Relaxed crystal structures

HfSeI (P42/mmc), relaxed in r2SCAN+rVV10:
{"group": "P4_2/mmc", "cell": {"a": 7.883, "c": 5.245}, "sites": [["Hf", "4j", 0.2121, 0, 0], ["Se", "4l", 0.2647, 0, 0.5], ["I", "4k", 0.2421, 0.5, 0.5]]}

Hf2CSe (P63/mmc), relaxed in r2SCAN+rVV10:
{"group": "P6_3/mmc", "cell": {"a": 3.422, "c": 12.388}, "sites": [["Hf", "4f", "1/3", "2/3", 0.5948], ["C", "2a", 0, 0, 0], ["Se", "2c", "1/3", "2/3", 0.25]]}

Hf3Se (Cmcm), relaxed in r2SCAN+rVV10:
{"group": "Cmcm", "cell": {"a": 3.555, "b": 10.189, "c": 8.734}, "sites": [["Hf", "4c", 0, 0.0604, 0.25], ["Hf", "8f", 0, 0.3657, 0.0397], ["Se", "4c", 0, 0.7753, 0.25]]}

HfTeSe (P3m1), relaxed in r2SCAN+rVV10:
{"group": "P3m1", "cell": {"a": 3.865, "c": 6.508}, "sites": [["Hf", "1a", 0, 0, 0], ["Te", "1b", "1/3", "2/3", 0.2807], ["Se", "1c", "2/3", "1/3", 0.775]]}

Hf3Se4 (I4132), relaxed in r2SCAN+rVV10:
{"group": "I4_132", "cell": {"a": 10.623}, "sites": [["Hf", "24g", 0.125, 0.1212, 0.3712], ["Se", "8a", 0.125, 0.125, 0.125], ["Se", "24h", 0.125, 0.3812, 0.8688]]}
